Relaxed structures from a DFT study of gaseous FeCl(CO)2; name: dicarbonylchloroiron

They can include metastable forms and fragments. An ion may have rearranged or come apart. Learned potentials proposed many of the starting structures.

The neutral form of FeCl(CO)2 (2 C, 1 Cl, 1 Fe and 2 O atoms, quartet), relaxed in ωB97X-D3(BJ):
6
pbc="F F F"
Fe 0.161 -0.531 0.109
Cl 0.767 -2.572 0.519
C -1.67 0.113 0.215
O -2.756 0.416 0.296
C 1.369 0.897 -0.418
O 2.129 1.678 -0.722

The cation of FeCl(CO)2 (2 C, 1 Cl, 1 Fe and 2 O atoms, charge +1, quintet), relaxed in ωB97X-D3(BJ):
6
pbc="F F F"
Fe 0.095 -0.34 0.038
Cl 0.655 -2.339 0.24
C -1.988 0.028 0.343
O -3.084 0.104 0.521
C 1.706 0.978 -0.446
O 2.615 1.57 -0.697

The anion of FeCl(CO)2 (2 C, 1 Cl, 1 Fe and 2 O atoms, charge -1, triplet), relaxed in ωB97X-D3(BJ):
6
pbc="F F F"
Fe 0.232 -0.654 0.244
Cl 0.94 -2.657 0.988
C -1.405 0.097 0.099
O -2.412 0.667 -0.036
C 1.094 0.786 -0.426
O 1.552 1.761 -0.868
